Relaxed structures from a DFT study of Y on Cu's site at the 1/2⟨110⟩ 60° dislocation in Cu (Fm-3m)

They can include metastable forms and reference structures, such as a clean host or a free molecule. Learned potentials proposed many of the starting structures, and made any amorphous part.

The defect in the dipole's cell (Cu629Y), relaxed in PBEsol with the first 426 atoms held:
630
Lattice="38.3183 0 -0.6299 1.134 24.7042 0.6525 0 0 7.559" pbc="T T T"
Cu 18.339 0.992 -0.262
Cu 37.302 9.267 -0.253
Cu 22.832 0.849 -0.23
Cu 27.319 0.823 -0.156
Cu 19.851 2.97 -0.183
Cu 34.447 11.239 -0.177
Cu 31.819 0.883 -0.057
Cu 24.316 2.868 -0.147
Cu 28.772 2.868 -0.083
Cu 25.798 4.902 -0.086
Cu 21.376 4.965 -0.121
Cu 16.905 5.121 -0.135
Cu 22.924 6.986 -0.073
Cu 27.272 6.958 -0.053
Cu 31.613 7.018 -0.056
Cu 18.603 7.118 -0.092
Cu 35.933 7.139 -0.117
Cu 33.022 9.123 -0.106
Cu 30.176 11.139 -0.064
Cu 31.607 13.244 -0.091
Cu 33.232 2.956 -0.027
Cu 37.722 3.107 0.033
Cu 30.205 4.933 -0.049
Cu 34.618 5.036 -0.019
Cu 24.434 9.028 -0.037
Cu 28.729 9.04 -0.048
Cu 20.152 9.137 -0.045
Cu 25.911 11.092 -0.016
Cu 21.645 11.161 -0.004
Cu 23.115 13.19 0.03
Cu 27.36 13.18 -0.005
Cu 28.777 15.287 0.007
Cu 30.151 17.4 0.036
Cu 24.568 15.238 0.063
Cu 20.353 15.375 0.083
Cu 25.974 17.339 0.115
Cu 21.868 17.389 0.132
Cu 24.024 19.441 0.17
Cu 28.649 19.459 0.201
Cu 1.882 7.311 0.271
Cu 25.514 21.459 0.269
Cu 22.476 23.546 0.329
Cu 30.078 21.494 0.379
Cu 26.986 23.493 0.387
Cu 31.522 23.528 0.525
Cu 0.779 5.183 0.729
Cu 3.948 3.23 0.837
Cu 20.588 0.906 1.011
Cu 16.083 1.089 0.986
Cu 11.574 1.232 0.953
Cu 8.514 3.272 1.002
Cu 5.376 5.264 1.049
Cu 25.073 0.823 1.06
Cu 22.087 2.905 1.091
Cu 26.544 2.857 1.143
Cu 17.604 3.058 1.067
Cu 13.071 3.241 1.051
Cu 19.151 5.034 1.129
Cu 14.624 5.216 1.125
Cu 9.965 5.306 1.124
Cu 38.073 7.225 1.056
Cu 35.164 9.186 1.094
Cu 33.741 13.292 1.095
Cu 29.57 0.842 1.157
Cu 34.068 0.947 1.237
Cu 31.001 2.902 1.207
Cu 23.59 4.921 1.154
Cu 28.002 4.907 1.194
Cu 32.408 4.977 1.225
Cu 20.756 7.04 1.176
Cu 25.098 6.959 1.198
Cu 29.444 6.98 1.209
Cu 33.777 7.071 1.185
Cu 16.478 7.215 1.163
Cu 8.213 7.37 1.197
Cu 12.332 7.409 1.169
Cu 26.582 9.021 1.222
Cu 22.288 9.067 1.22
Cu 30.876 9.075 1.191
Cu 18.027 9.23 1.212
Cu 13.807 9.441 1.219
Cu 28.043 11.108 1.226
Cu 32.311 11.181 1.15
Cu 29.481 13.21 1.22
Cu 30.89 15.311 1.211
Cu 32.265 17.403 1.168
Cu 35.471 3.026 1.258
Cu 36.843 5.107 1.274
Cu 23.778 11.107 1.253
Cu 19.519 11.247 1.256
Cu 15.279 11.455 1.26
Cu 25.239 13.164 1.277
Cu 20.992 13.262 1.296
Cu 16.753 13.47 1.3
Cu 22.46 15.28 1.336
Cu 26.672 15.254 1.301
Cu 18.243 15.485 1.344
Cu 4.005 7.338 1.35
Cu 23.921 17.324 1.386
Cu 28.05 17.378 1.352
Cu 19.789 17.499 1.393
Cu 15.524 17.684 1.382
Cu 26.353 19.438 1.435
Cu 21.692 19.502 1.432
Cu 17.148 19.687 1.429
Cu 30.935 19.482 1.532
Cu 23.237 21.484 1.509
Cu 18.7 21.659 1.49
Cu 14.21 21.822 1.469
Cu 15.713 23.815 1.548
Cu 27.796 21.473 1.567
Cu 24.729 23.501 1.611
Cu 20.22 23.628 1.573
Cu 32.362 21.517 1.75
Cu 29.252 23.505 1.707
Cu 33.785 23.576 1.852
Cu 1.669 3.186 1.986
Cu 13.827 1.177 2.232
Cu 6.231 3.251 2.2
Cu 3.078 5.236 2.17
Cu 22.832 0.849 2.29
Cu 18.339 0.992 2.257
Cu 19.851 2.97 2.336
Cu 15.343 3.156 2.32
Cu 10.794 3.279 2.294
Cu 37.302 9.267 2.267
Cu 34.447 11.239 2.343
Cu 27.319 0.823 2.363
Cu 24.316 2.868 2.373
Cu 28.772 2.868 2.437
Cu 25.798 4.902 2.434
Cu 21.376 4.965 2.399
Cu 16.905 5.121 2.384
Cu 7.662 5.286 2.365
Cu 12.299 5.29 2.387
Cu 22.924 6.986 2.447
Cu 18.603 7.118 2.427
Cu 35.933 7.139 2.403
Cu 14.389 7.326 2.424
Cu 10.282 7.41 2.438
Cu 33.022 9.123 2.414
Cu 31.607 13.244 2.429
Cu 33.018 15.344 2.383
Cu 31.819 0.883 2.463
Cu 33.232 2.956 2.492
Cu 30.205 4.933 2.47
Cu 34.618 5.036 2.501
Cu 27.272 6.958 2.466
Cu 31.613 7.018 2.463
Cu 6.117 7.343 2.503
Cu 24.434 9.028 2.483
Cu 28.729 9.04 2.472
Cu 20.152 9.137 2.475
Cu 15.915 9.339 2.473
Cu 11.7 9.499 2.49
Cu 25.911 11.092 2.504
Cu 30.176 11.139 2.456
Cu 21.645 11.161 2.515
Cu 17.398 11.351 2.517
Cu 13.156 11.537 2.525
Cu 23.115 13.19 2.549
Cu 27.36 13.18 2.514
Cu 28.777 15.287 2.526
Cu 37.722 3.107 2.552
Cu 18.872 13.364 2.558
Cu 14.627 13.561 2.56
Cu 24.568 15.238 2.583
Cu 20.353 15.375 2.603
Cu 16.121 15.583 2.602
Cu 25.974 17.339 2.635
Cu 30.151 17.4 2.555
Cu 21.868 17.389 2.652
Cu 17.672 17.601 2.65
Cu 24.025 19.441 2.689
Cu 28.649 19.459 2.72
Cu 19.401 19.596 2.692
Cu 14.919 19.76 2.68
Cu 16.449 21.751 2.742
Cu 1.882 7.311 2.79
Cu 25.514 21.459 2.788
Cu 20.964 21.561 2.758
Cu 22.476 23.546 2.849
Cu 17.964 23.725 2.821
Cu 13.468 23.881 2.791
Cu 30.078 21.494 2.898
Cu 26.986 23.493 2.907
Cu 31.522 23.528 3.045
Cu 0.779 5.183 3.249
Cu 3.948 3.23 3.357
Cu 20.588 0.906 3.531
Cu 16.083 1.089 3.505
Cu 11.574 1.232 3.472
Cu 8.514 3.272 3.521
Cu 25.073 0.823 3.579
Cu 22.087 2.905 3.61
Cu 17.604 3.058 3.587
Cu 13.071 3.241 3.571
Cu 19.151 5.034 3.649
Cu 14.624 5.216 3.644
Cu 5.376 5.264 3.569
Cu 9.965 5.306 3.644
Cu 38.073 7.225 3.576
Cu 35.164 9.186 3.614
Cu 33.741 13.292 3.615
Cu 29.57 0.842 3.676
Cu 26.544 2.857 3.662
Cu 31.001 2.902 3.727
Cu 23.59 4.921 3.674
Cu 28.002 4.907 3.713
Cu 32.408 4.977 3.744
Cu 20.756 7.04 3.696
Cu 25.098 6.959 3.718
Cu 29.444 6.98 3.729
Cu 33.777 7.071 3.705
Cu 16.478 7.215 3.683
Cu 8.213 7.37 3.717
Cu 12.332 7.409 3.689
Cu 26.582 9.021 3.741
Cu 22.288 9.067 3.739
Cu 30.876 9.075 3.711
Cu 18.027 9.23 3.732
Cu 13.807 9.441 3.739
Cu 28.043 11.108 3.746
Cu 32.311 11.181 3.669
Cu 29.481 13.21 3.74
Cu 30.89 15.311 3.731
Cu 32.265 17.403 3.688
Cu 34.068 0.947 3.757
Cu 35.471 3.026 3.777
Cu 36.843 5.107 3.793
Cu 23.778 11.107 3.772
Cu 19.519 11.247 3.776
Cu 15.279 11.455 3.779
Cu 25.239 13.164 3.796
Cu 20.992 13.262 3.816
Cu 16.753 13.47 3.819
Cu 26.672 15.254 3.821
Cu 4.005 7.338 3.87
Cu 22.46 15.28 3.855
Cu 18.243 15.485 3.864
Cu 23.921 17.324 3.905
Cu 28.05 17.378 3.872
Cu 19.789 17.499 3.913
Cu 15.524 17.684 3.902
Cu 17.148 19.687 3.948
Cu 26.353 19.438 3.955
Cu 21.692 19.502 3.951
Cu 23.237 21.484 4.028
Cu 18.7 21.659 4.01
Cu 14.21 21.822 3.989
Cu 30.935 19.482 4.052
Cu 27.796 21.473 4.087
Cu 24.729 23.501 4.13
Cu 20.22 23.628 4.093
Cu 15.713 23.815 4.068
Cu 29.252 23.505 4.226
Cu 32.362 21.517 4.27
Cu 33.785 23.576 4.372
Cu 1.669 3.186 4.505
Cu 6.231 3.251 4.719
Cu 3.078 5.236 4.69
Cu 22.832 0.849 4.81
Cu 18.339 0.992 4.777
Cu 13.827 1.177 4.751
Cu 15.343 3.156 4.84
Cu 10.794 3.279 4.814
Cu 37.302 9.267 4.786
Cu 27.319 0.823 4.883
Cu 24.316 2.868 4.892
Cu 19.851 2.97 4.856
Cu 21.376 4.965 4.919
Cu 16.905 5.121 4.904
Cu 7.662 5.286 4.885
Cu 12.299 5.29 4.907
Cu 18.603 7.118 4.947
Cu 35.933 7.139 4.922
Cu 14.389 7.326 4.943
Cu 33.022 9.123 4.934
Cu 34.447 11.239 4.862
Cu 31.607 13.244 4.948
Cu 33.018 15.344 4.902
Cu 31.819 0.883 4.982
Cu 28.772 2.868 4.956
Cu 33.232 2.956 5.012
Cu 25.798 4.902 4.953
Cu 30.205 4.933 4.99
Cu 34.618 5.036 5.02
Cu 22.924 6.986 4.966
Cu 27.272 6.958 4.986
Cu 31.613 7.018 4.983
Cu 6.117 7.343 5.022
Cu 10.282 7.41 4.958
Cu 24.434 9.028 5.003
Cu 28.729 9.04 4.992
Cu 20.152 9.137 4.994
Cu 15.915 9.339 4.992
Cu 11.7 9.499 5.01
Cu 25.911 11.092 5.023
Cu 30.176 11.139 4.975
Cu 21.645 11.161 5.035
Cu 17.398 11.351 5.037
Cu 13.156 11.537 5.045
Cu 27.36 13.18 5.034
Cu 28.777 15.287 5.046
Cu 37.722 3.107 5.072
Cu 23.115 13.19 5.069
Cu 18.872 13.364 5.078
Cu 14.627 13.561 5.08
Cu 24.568 15.238 5.102
Cu 20.353 15.375 5.122
Cu 16.121 15.583 5.122
Cu 30.151 17.4 5.075
Cu 25.974 17.339 5.155
Cu 21.868 17.389 5.172
Cu 17.672 17.601 5.17
Cu 24.024 19.441 5.209
Cu 28.649 19.459 5.24
Cu 19.401 19.596 5.211
Cu 14.919 19.76 5.199
Cu 1.882 7.311 5.31
Cu 25.514 21.459 5.308
Cu 20.964 21.561 5.278
Cu 16.449 21.751 5.262
Cu 17.964 23.725 5.341
Cu 13.468 23.881 5.311
Cu 30.078 21.494 5.418
Cu 22.476 23.546 5.368
Cu 26.986 23.493 5.427
Cu 31.522 23.528 5.564
Cu 0.779 5.183 5.768
Cu 3.948 3.23 5.877
Cu 16.083 1.089 6.025
Cu 11.574 1.232 5.992
Cu 8.514 3.272 6.041
Cu 25.073 0.823 6.099
Cu 20.588 0.906 6.05
Cu 22.087 2.905 6.13
Cu 17.604 3.058 6.107
Cu 13.071 3.241 6.09
Cu 5.376 5.264 6.088
Cu 38.073 7.225 6.096
Cu 35.164 9.186 6.133
Cu 33.741 13.292 6.134
Cu 29.57 0.842 6.196
Cu 26.544 2.857 6.182
Cu 31.001 2.902 6.247
Cu 23.59 4.921 6.194
Cu 28.002 4.907 6.233
Cu 19.151 5.034 6.168
Cu 14.624 5.216 6.164
Cu 9.965 5.306 6.164
Cu 20.756 7.04 6.215
Cu 25.098 6.959 6.237
Cu 29.444 6.98 6.249
Cu 33.777 7.071 6.224
Cu 16.478 7.215 6.202
Cu 8.213 7.37 6.236
Cu 12.332 7.409 6.209
Cu 30.876 9.075 6.231
Cu 32.311 11.181 6.189
Cu 32.265 17.403 6.207
Cu 34.068 0.947 6.277
Cu 35.471 3.026 6.297
Cu 32.408 4.977 6.264
Cu 36.843 5.107 6.313
Cu 26.582 9.021 6.261
Cu 22.288 9.067 6.259
Cu 18.027 9.23 6.251
Cu 13.807 9.441 6.258
Cu 23.778 11.107 6.292
Cu 28.043 11.108 6.265
Cu 19.519 11.247 6.296
Cu 15.279 11.455 6.299
Cu 25.239 13.164 6.316
Cu 29.481 13.21 6.259
Cu 20.992 13.262 6.335
Cu 16.753 13.47 6.339
Cu 26.672 15.254 6.34
Cu 30.89 15.311 6.251
Cu 4.005 7.338 6.389
Cu 22.46 15.28 6.375
Cu 18.243 15.485 6.384
Cu 23.921 17.324 6.425
Cu 28.05 17.378 6.392
Cu 19.789 17.499 6.433
Cu 15.524 17.684 6.422
Cu 26.353 19.438 6.475
Cu 21.692 19.502 6.471
Cu 17.148 19.687 6.468
Cu 23.237 21.484 6.548
Cu 18.7 21.659 6.53
Cu 14.21 21.822 6.509
Cu 30.935 19.482 6.572
Cu 27.796 21.473 6.606
Cu 24.729 23.501 6.65
Cu 20.22 23.628 6.614
Cu 15.713 23.815 6.588
Cu 29.252 23.505 6.746
Cu 32.362 21.517 6.789
Cu 33.785 23.576 6.892
Cu 1.669 3.186 7.025
Cu 6.231 3.251 7.239
Cu 3.078 5.236 7.209
Cu 13.827 1.177 7.271
Cu 10.794 3.279 7.334
Cu 15.343 3.156 7.359
Cu 7.662 5.286 7.405
Cu 12.299 5.29 7.426
Cu 33.018 15.344 7.422
Cu 6.117 7.343 7.542
Cu 14.389 7.326 7.463
Cu 10.282 7.41 7.478
Cu 15.915 9.339 7.512
Cu 11.7 9.499 7.53
Cu 17.398 11.351 7.556
Cu 13.156 11.537 7.565
Cu 18.872 13.364 7.599
Cu 14.627 13.561 7.599
Cu 16.121 15.583 7.641
Cu 17.672 17.601 7.689
Cu 19.401 19.596 7.732
Cu 14.919 19.76 7.72
Cu 20.964 21.561 7.798
Cu 16.449 21.751 7.781
Cu 13.468 23.881 7.83
Cu 17.964 23.725 7.86
Cu 36.316 1.031 0.006
Cu 33.232 19.516 0.437
Cu 34.632 21.574 0.591
Cu 36.038 23.653 0.635
Cu 2.515 1.189 0.719
Cu 37.754 19.657 0.668
Cu 39.131 21.743 0.677
Cu 36.495 17.537 0.843
Cu 7.055 1.244 0.868
Cu 38 13.441 0.908
Cu 36.579 11.313 0.997
Cu 35.146 15.404 1.006
Cu 9.599 9.49 1.249
Cu 5.382 9.419 1.328
Cu 6.799 11.508 1.325
Cu 11.035 11.573 1.277
Cu 8.236 13.63 1.326
Cu 12.499 13.622 1.303
Cu 5.448 15.534 1.294
Cu 9.707 15.717 1.336
Cu 13.991 15.656 1.337
Cu 2.371 17.689 1.298
Cu 6.987 17.772 1.279
Cu 3.822 19.895 1.266
Cu 2.22 23.832 1.324
Cu 2.532 11.446 1.44
Cu 3.966 13.524 1.388
Cu 1.081 15.559 1.447
Cu 11.216 17.779 1.36
Cu 12.717 19.814 1.407
Cu 8.333 19.856 1.361
Cu 5.294 21.884 1.352
Cu 9.772 21.893 1.42
Cu 6.733 23.919 1.412
Cu 1.119 9.348 1.524
Cu 11.233 23.919 1.505
Cu 0.253 1.118 1.928
Cu 35.514 19.578 1.857
Cu 36.89 21.657 1.903
Cu 38.289 23.742 1.925
Cu 38.62 17.618 2.028
Cu 4.785 1.226 2.054
Cu 9.327 1.259 2.182
Cu 38.706 11.38 2.164
Cu 37.272 15.488 2.16
Cu 34.38 17.446 2.24
Cu 35.872 13.36 2.264
Cu 36.316 1.031 2.525
Cu 7.496 9.45 2.538
Cu 4.667 11.475 2.633
Cu 8.916 11.56 2.554
Cu 6.11 13.553 2.609
Cu 10.366 13.646 2.569
Cu 7.542 15.714 2.6
Cu 11.852 15.702 2.593
Y 4.686 17.738 2.6
Cu 13.371 17.742 2.631
Cu 9.067 17.791 2.609
Cu 1.673 19.72 2.58
Cu 10.521 19.846 2.649
Cu 6.186 19.945 2.61
Cu 3.045 21.844 2.585
Cu 4.479 23.892 2.624
Cu 3.255 9.396 2.669
Cu 1.799 13.465 2.72
Cu 3.193 15.507 2.657
Cu 7.577 21.941 2.651
Cu 11.989 21.871 2.711
Cu 9.007 23.947 2.728
Cu 33.232 19.515 2.957
Cu 34.632 21.573 3.109
Cu 2.516 1.189 3.239
Cu 37.755 19.657 3.181
Cu 39.131 21.744 3.189
Cu 36.038 23.653 3.154
Cu 7.057 1.244 3.389
Cu 38.002 13.441 3.432
Cu 36.496 17.538 3.36
Cu 36.58 11.313 3.519
Cu 35.147 15.405 3.526
Cu 5.382 9.419 3.848
Cu 9.599 9.49 3.768
Cu 6.799 11.508 3.844
Cu 11.035 11.573 3.795
Cu 8.237 13.63 3.84
Cu 12.499 13.622 3.821
Cu 9.707 15.716 3.848
Cu 2.22 23.833 3.843
Cu 3.962 13.522 3.922
Cu 5.438 15.538 3.93
Cu 13.992 15.656 3.857
Cu 2.383 17.685 3.94
Cu 6.985 17.772 3.93
Cu 11.215 17.779 3.878
Cu 12.716 19.815 3.926
Cu 3.826 19.899 3.91
Cu 8.33 19.857 3.894
Cu 5.299 21.886 3.88
Cu 9.768 21.895 3.946
Cu 6.738 23.919 3.937
Cu 1.118 9.346 4.046
Cu 2.531 11.444 3.966
Cu 1.085 15.557 3.975
Cu 11.232 23.919 4.027
Cu 0.25 1.125 4.444
Cu 35.513 19.577 4.376
Cu 36.886 21.659 4.421
Cu 38.287 23.744 4.443
Cu 4.786 1.223 4.574
Cu 38.597 17.622 4.569
Cu 9.318 1.249 4.702
Cu 38.715 11.395 4.684
Cu 37.277 15.49 4.682
Cu 35.874 13.361 4.784
Cu 34.372 17.446 4.755
Cu 36.315 1.033 5.045
Cu 7.498 9.443 5.054
Cu 8.918 11.557 5.072
Cu 6.122 13.531 5.148
Cu 10.37 13.643 5.085
Cu 7.579 15.682 5.128
Cu 11.855 15.702 5.11
Cu 13.378 17.743 5.146
Cu 1.632 19.744 5.107
Cu 6.075 19.804 5.114
Cu 3.028 21.864 5.128
Cu 4.479 23.887 5.145
Cu 3.255 9.399 5.19
Cu 4.668 11.479 5.156
Cu 1.828 13.518 5.24
Cu 3.26 15.637 5.161
Cu 4.672 17.725 5.201
Cu 9.093 17.784 5.153
Cu 10.515 19.843 5.17
Cu 7.52 21.873 5.172
Cu 11.985 21.87 5.231
Cu 8.981 23.92 5.248
Cu 33.231 19.516 5.477
Cu 34.631 21.574 5.629
Cu 37.741 19.661 5.703
Cu 39.119 21.752 5.712
Cu 36.038 23.654 5.674
Cu 2.516 1.187 5.758
Cu 7.053 1.238 5.908
Cu 38.01 13.445 5.95
Cu 36.469 17.538 5.879
Cu 36.582 11.313 6.038
Cu 35.146 15.405 6.045
Cu 9.599 9.488 6.288
Cu 11.035 11.572 6.315
Cu 12.499 13.622 6.342
Cu 5.383 9.419 6.368
Cu 6.809 11.482 6.363
Cu 3.967 13.564 6.435
Cu 8.249 13.619 6.361
Cu 5.424 15.634 6.393
Cu 9.72 15.708 6.371
Cu 13.993 15.657 6.377
Cu 2.464 17.694 6.4
Cu 6.88 17.755 6.384
Cu 11.244 17.777 6.397
Cu 3.852 19.801 6.368
Cu 8.291 19.833 6.408
Cu 12.716 19.814 6.445
Cu 5.286 21.85 6.396
Cu 2.207 23.855 6.362
Cu 2.533 11.46 6.483
Cu 1.108 15.573 6.49
Cu 9.751 21.882 6.464
Cu 6.729 23.904 6.454
Cu 11.225 23.914 6.546
Cu 1.119 9.351 6.564
Cu 35.511 19.58 6.898
Cu 36.886 21.659 6.944
Cu 0.251 1.124 6.971
Cu 38.586 17.623 7.043
Cu 38.288 23.744 6.966
Cu 4.784 1.223 7.091
Cu 9.318 1.249 7.22
Cu 38.715 11.396 7.202
Cu 37.273 15.49 7.197
Cu 35.872 13.36 7.302
Cu 34.376 17.446 7.284
Cu 7.498 9.441 7.582
Cu 8.918 11.557 7.595
Cu 6.126 13.53 7.622
Cu 10.37 13.643 7.611
Cu 7.582 15.683 7.627
Cu 11.854 15.702 7.633
Cu 4.669 17.724 7.562
Cu 9.095 17.783 7.623
Cu 1.63 19.743 7.606
Cu 3.026 21.863 7.6
Cu 3.255 9.399 7.707
Cu 4.669 11.481 7.669
Cu 3.261 15.64 7.707
Cu 13.378 17.743 7.674
Cu 6.073 19.803 7.663
Cu 10.518 19.842 7.684
Cu 7.519 21.873 7.688
Cu 11.987 21.869 7.749
Cu 4.477 23.886 7.661
Cu 1.829 13.519 7.758
Cu 8.981 23.919 7.766

The defect in the perfect supercell (Cu242Y), relaxed in PBEsol with the first 39 atoms held:
243
Lattice="19.6389 0 1.2598 10.9105 18.5157 1.2598 0 0 7.559" pbc="T T T"
Cu 6.546 6.172 1.26
Cu 8.001 8.229 1.26
Cu 7.274 4.115 2.52
Cu 8.728 6.172 2.52
Cu 5.819 8.229 2.52
Cu 10.183 8.229 2.52
Cu 23.276 8.229 2.52
Cu 16.002 10.287 2.52
Cu 20.366 10.287 2.52
Cu 17.457 12.344 2.52
Cu 18.912 14.401 2.52
Cu 6.546 6.172 3.78
Cu 8.001 8.229 3.78
Cu 18.184 10.287 3.78
Cu 19.639 12.344 3.78
Cu 7.274 4.115 5.039
Cu 8.728 6.172 5.039
Cu 5.819 8.229 5.039
Cu 10.183 8.229 5.039
Cu 23.276 8.229 5.039
Cu 16.002 10.287 5.039
Cu 20.366 10.287 5.039
Cu 17.457 12.344 5.039
Cu 18.912 14.401 5.039
Cu 6.546 6.172 6.299
Cu 8.001 8.229 6.299
Cu 18.184 10.287 6.299
Cu 19.639 12.344 6.299
Cu 7.274 4.115 7.559
Cu 8.728 6.172 7.559
Cu 5.819 8.229 7.559
Cu 10.183 8.229 7.559
Cu 23.276 8.229 7.559
Cu 16.002 10.287 7.559
Cu 20.366 10.287 7.559
Cu 17.457 12.344 7.559
Cu 18.912 14.401 7.559
Cu 18.184 10.287 8.819
Cu 19.639 12.344 8.819
Cu 0.135 0 0.064
Cu 6.559 0.001 1.254
Cu 10.887 -0.001 1.261
Cu 15.14 -0.002 1.322
Cu 3.658 2.062 1.261
Cu 8.005 2.06 1.26
Cu 12.355 2.061 1.256
Cu 16.686 2.185 1.323
Cu 5.097 4.117 1.261
Cu 9.454 4.116 1.258
Cu 13.812 4.122 1.256
Cu 10.907 6.173 1.26
Cu 15.267 6.196 1.259
Cu 12.365 8.226 1.259
Cu 9.457 10.275 1.26
Cu 13.82 10.291 1.259
Cu 10.919 12.321 1.26
Cu 12.373 14.393 1.258
Cu 4.415 -0.001 2.52
Cu 8.714 0 2.516
Cu 13.019 0.002 2.543
Cu 18.905 2.049 2.507
Cu 1.462 2.054 2.519
Cu 5.831 2.06 2.519
Cu 10.176 2.061 2.518
Cu 14.514 2.079 2.528
Cu 2.911 4.114 2.52
Cu 11.63 4.119 2.517
Cu 20.365 4.113 2.521
Cu 15.975 4.184 2.542
Cu 4.364 6.172 2.519
Cu 13.085 6.178 2.518
Cu 17.454 6.193 2.523
Cu 21.822 6.173 2.52
Cu 14.541 8.246 2.515
Cu 18.912 8.235 2.521
Cu 7.272 10.28 2.521
Cu 11.644 10.271 2.516
Cu 24.728 10.28 2.521
Cu 8.73 12.322 2.523
Cu 13.099 12.337 2.519
Cu 21.817 12.34 2.521
Cu 26.18 12.327 2.523
Cu 10.211 14.33 2.546
Cu 14.554 14.397 2.519
Cu 23.262 14.393 2.523
Cu 27.636 14.359 2.526
Cu 11.672 16.435 2.532
Cu 24.694 16.442 2.525
Cu 16.009 16.456 2.521
Cu 20.354 16.455 2.52
Cu 13.167 18.513 2.543
Cu 17.461 -0.001 2.6
Cu 29.137 16.328 2.587
Cu 6.56 0 3.784
Cu 10.86 0 3.78
Cu 15.236 0.012 3.778
Cu 3.656 2.062 3.778
Cu 8.003 2.059 3.779
Cu 12.343 2.067 3.778
Cu 16.704 2.089 3.779
Cu 5.098 4.117 3.778
Cu 9.453 4.117 3.78
Cu 13.801 4.132 3.778
Cu 18.179 4.118 3.78
Cu 10.908 6.173 3.779
Cu 15.256 6.22 3.78
Cu 19.639 6.173 3.78
Cu 12.364 8.228 3.779
Cu 16.728 8.242 3.78
Cu 21.095 8.229 3.78
Cu 9.457 10.274 3.78
Cu 13.821 10.287 3.78
Cu 22.548 10.286 3.78
Cu 10.929 12.295 3.78
Cu 15.278 12.343 3.78
Cu 24.002 12.343 3.78
Cu 12.384 14.383 3.782
Cu 16.733 14.398 3.78
Cu 21.088 14.399 3.781
Cu 25.459 14.403 3.781
Cu 13.842 16.448 3.782
Cu 18.183 16.456 3.781
Cu 22.529 16.453 3.782
Cu 26.918 16.468 3.768
Cu 10.949 18.503 3.782
Cu 0.134 0.001 4.979
Cu 4.388 0 5.04
Cu 8.716 -0.001 5.046
Cu 13.019 0.002 5.017
Cu 17.453 0 4.961
Cu 1.491 2.072 5.035
Cu 5.831 2.061 5.039
Cu 10.176 2.06 5.039
Cu 14.513 2.08 5.028
Cu 2.924 4.122 5.036
Cu 11.631 4.119 5.04
Cu 20.365 4.112 5.038
Cu 15.974 4.185 5.015
Cu 4.369 6.173 5.038
Cu 13.086 6.178 5.04
Cu 17.455 6.193 5.036
Cu 21.822 6.172 5.039
Cu 14.541 8.245 5.043
Cu 18.913 8.236 5.038
Cu 7.271 10.28 5.039
Cu 11.644 10.27 5.044
Cu 24.729 10.286 5.039
Cu 8.731 12.322 5.037
Cu 13.099 12.337 5.042
Cu 21.821 12.343 5.04
Cu 26.185 12.342 5.039
Cu 10.21 14.331 5.018
Cu 14.555 14.397 5.043
Cu 23.274 14.401 5.04
Cu 27.645 14.397 5.04
Cu 11.671 16.436 5.032
Cu 29.12 16.426 5.041
Cu 16.009 16.455 5.042
Cu 20.355 16.455 5.041
Cu 24.724 16.462 5.041
Cu 13.166 18.513 5.018
Cu 18.907 2.047 5.051
Cu 15.14 0 6.237
Cu 16.686 2.187 6.234
Cu 2.229 0.004 6.3
Cu 6.55 0 6.301
Cu 10.889 -0.001 6.299
Cu 3.66 2.064 6.3
Cu 8.006 2.059 6.299
Cu 12.354 2.061 6.301
Cu 5.099 4.118 6.299
Cu 9.454 4.116 6.299
Cu 13.812 4.122 6.302
Cu 18.188 4.156 6.293
Cu 10.907 6.172 6.299
Cu 15.266 6.195 6.3
Cu 19.643 6.188 6.296
Cu 12.365 8.225 6.301
Cu 16.728 8.241 6.299
Cu 21.094 8.235 6.298
Cu 9.456 10.274 6.3
Cu 13.82 10.29 6.301
Cu 22.548 10.285 6.299
Cu 10.918 12.319 6.301
Cu 15.278 12.343 6.3
Cu 24.002 12.342 6.299
Cu 12.373 14.393 6.304
Cu 16.732 14.4 6.301
Cu 21.089 14.398 6.299
Cu 25.459 14.402 6.299
Cu 13.83 16.454 6.304
Cu 18.18 16.456 6.3
Cu 22.527 16.453 6.299
Cu 26.92 16.466 6.313
Cu 29.138 16.33 7.497
Cu 4.386 0 7.56
Cu 8.725 0 7.558
Y 17.456 0 7.56
Cu 1.491 2.073 7.565
Cu 5.833 2.061 7.558
Cu 10.179 2.06 7.559
Cu 14.553 2.052 7.557
Cu 18.997 2.181 7.56
Cu 2.923 4.122 7.562
Cu 11.634 4.117 7.558
Cu 15.99 4.16 7.559
Cu 20.408 4.173 7.559
Cu 4.369 6.174 7.56
Cu 13.087 6.174 7.559
Cu 17.456 6.197 7.559
Cu 21.837 6.194 7.559
Cu 14.543 8.239 7.559
Cu 18.912 8.239 7.559
Cu 7.272 10.277 7.56
Cu 11.642 10.277 7.56
Cu 24.729 10.282 7.558
Cu 8.728 12.318 7.56
Cu 13.098 12.341 7.56
Cu 21.816 12.34 7.559
Cu 26.183 12.329 7.557
Cu 10.195 14.355 7.56
Cu 14.551 14.399 7.56
Cu 23.262 14.392 7.557
Cu 27.636 14.361 7.555
Cu 24.694 16.441 7.554
Cu 11.632 16.463 7.562
Cu 16.007 16.456 7.56
Cu 20.352 16.455 7.56
Cu 18.187 4.154 8.824
Cu 19.64 6.186 8.821
Cu 16.729 8.242 8.819
Cu 21.091 8.23 8.82
Cu 22.541 10.276 8.819
Cu 15.278 12.343 8.819
Cu 23.985 12.318 8.819
Cu 25.415 14.341 8.82
Cu 16.732 14.4 8.819
Cu 21.087 14.397 8.819
Cu 26.827 16.334 8.819
Cu 13.831 16.454 8.818
Cu 18.18 16.456 8.82
Cu 22.526 16.451 8.819
Cu 23.956 18.511 8.819
